Relaxed surfaces of ThC4Al4 (P-3m1)

Miller indices refer to the conventional cell with roughly a = 3.4 Å, c = 11.3 Å. A slab's termination, or an adsorbate's site, needn't be the most stable one. Unless it was free, the lattice is the bulk crystal's, which may come from another functional.

A (0001) slab (4 Al, 4 C and 1 Th atoms), relaxed in r2SCAN:
9
Lattice="3.4729 0 0 -1.7364 3.0076 0 0 0 25.1849" pbc="T T F"
Al 1.736 1.003 7.929
C 0 2.005 8.09
Al 0 2.005 10.052
C 1.736 1.003 10.976
Th 0 0 12.592
C 0 2.005 14.209
Al 1.736 1.003 15.133
C 1.736 1.003 17.095
Al 0 2.005 17.256

A (01-11) slab (16 Al, 16 C and 4 Th atoms), relaxed in r2SCAN:
36
Lattice="3.4729 0 0 -1.7364 11.757 0 0 0 26.9217" pbc="T T F"
Al 1.736 8.839 8.207
C 1.736 6.988 8.507
C 0 9.956 8.553
Th 0 0.067 8.856
Al 1.736 5.143 9.082
Al 0 7.033 9.429
C 1.736 1.685 9.678
C 0 4.777 9.894
Al 0 2.88 10.365
Al 0 9.631 10.716
C 0 7.754 11.293
C 1.736 10.764 11.313
Al 0 5.668 11.773
Th 1.736 0.747 11.972
Al 1.736 7.688 12.292
C 0 2.592 12.57
C 1.736 5.587 12.774
Al 1.736 3.707 13.233
Al 1.736 10.358 13.688
C 1.736 8.478 14.148
C 0 11.473 14.352
Al 1.736 6.378 14.63
Th 0 1.561 14.949
Al 0 8.398 15.148
C 1.736 3.301 15.608
C 0 6.311 15.629
Al 0 4.434 16.205
Al 0 11.185 16.557
C 0 9.288 17.028
C 0 0.623 17.244
Al 0 7.033 17.493
Al 1.736 8.922 17.839
Th 1.736 2.241 18.066
C 0 4.109 18.369
C 1.736 7.077 18.415
Al 1.736 5.226 18.715
